Relaxed point defects in MgGdBO4 (Pnma)

Each is one defect in a periodic cell, named by the atoms that it adds and removes. Nearby atoms may have rearranged, and its site needn't be the most stable one. Unless it was free, the lattice is the bulk crystal's, which may come from another functional.

One interstitial H atom (B8Gd8HMg8O32, net moment 1 μB), relaxed in r2SCAN with the lattice free:
57
Lattice="0.0059 6.5449 4.886 -8.5109 0.0793 -5.001 17.0072 -13.426 10.237" pbc="T T T"
O -7.468 0.607 -3.445
B -6.945 1.776 -2.716
O -7.32 4.994 -0.275
Gd -3 -1.687 0.093
B -2.74 1.635 0.113
O -3.328 2.796 0.802
O -3.231 0.459 0.852
H -1.16 -0.567 1.021
O -5.259 5.09 1.107
O -1.048 -2.126 1.417
O 1.098 -3.789 1.66
B 1.532 -4.969 2.407
O 3.006 -5.009 2.387
Gd 1.261 -1.609 2.407
Gd -1.192 1.501 2.52
Mg 4.318 -3.424 2.609
O -3.012 4.947 2.606
O -0.929 -0.64 3.339
O -1.087 3.727 3.309
O 0.995 1.705 3.669
O 5.253 -5.088 3.81
O 3.111 -0.512 4.06
O 3.286 -2.865 4.157
O 1.233 -1.77 4.798
B 2.711 -1.697 4.841
Gd 3.012 1.629 4.888
Mg 0.012 3.197 4.91
Mg 8.479 -9.997 5.202
Gd 5.442 -8.446 5.247
Mg 8.451 -6.797 5.158
B 5.783 -5.095 5.219
O 7.262 -5.09 5.258
O 5.242 -3.92 5.935
O 5.306 -6.268 5.965
O 3.26 -1.667 6.243
O 7.503 -8.433 6.39
O 9.639 -10.475 6.746
O 9.511 -6.225 6.704
O 11.535 -11.699 7.499
Mg 4.236 -3.41 7.546
Mg 4.224 -0.117 7.482
Gd 9.757 -8.358 7.576
Gd 7.229 -5.085 7.629
B 6.926 -1.918 7.78
O 5.458 -1.736 7.757
O 7.511 -7.235 8.473
O 7.218 -3.04 8.639
O 9.48 -5.028 8.817
O 13.741 -11.821 8.94
O 11.559 -7.2 9.166
O 11.704 -9.557 9.257
B 11.175 -8.378 9.965
Mg 8.638 -6.586 9.955
Gd 11.542 -5.068 10.018
O 15.742 -11.708 10.421
Mg 12.756 -6.821 12.609
B 15.484 -8.507 12.799
